Relaxed surfaces of YCu2P2 (P-3m1)

Miller indices refer to the conventional cell with roughly a = 3.9 Å, c = 6.4 Å. A slab's termination, or an adsorbate's site, needn't be the most stable one. Unless it was free, the lattice is the bulk crystal's, which may come from another functional.

A (0001) slab with CH3 added as an adsorbate (CCu12H3P12Y6), relaxed in RPBE with the first 21 atoms held:
34
Lattice="0 6.8527 0 -5.9346 3.4263 0 0 0 26.4294" pbc="T T F"
Cu -3.956 2.284 6.626
Cu 0 2.284 6.626
Cu -1.978 5.711 6.626
P -1.978 1.142 6.933
P -3.956 4.568 6.933
P 0 4.568 6.933
Y 0 0 8.706
Y -1.978 3.426 8.706
Y -3.956 6.853 8.706
P -3.956 2.284 10.449
P 0 2.284 10.449
P -1.978 5.711 10.449
Cu -1.978 1.142 11.085
Cu -3.956 4.568 11.085
Cu 0 4.568 11.085
Cu -3.956 2.284 12.845
Cu 0 2.284 12.845
Cu -1.978 5.711 12.845
P -1.978 1.142 13.481
P -3.956 4.568 13.481
P 0 4.568 13.481
Y -2.002 3.44 15.159
Y 0 6.825 15.159
Y -3.932 6.867 15.159
P -3.956 2.284 16.938
P -1.978 5.711 16.938
Cu -3.934 4.556 17.113
Cu 0 4.594 17.113
Cu -2 7.982 17.113
P 0 2.284 17.274
C -5.934 5.712 19.184
H -0.891 2.81 19.549
H -5.033 6.222 19.549
H -0.007 1.252 19.55
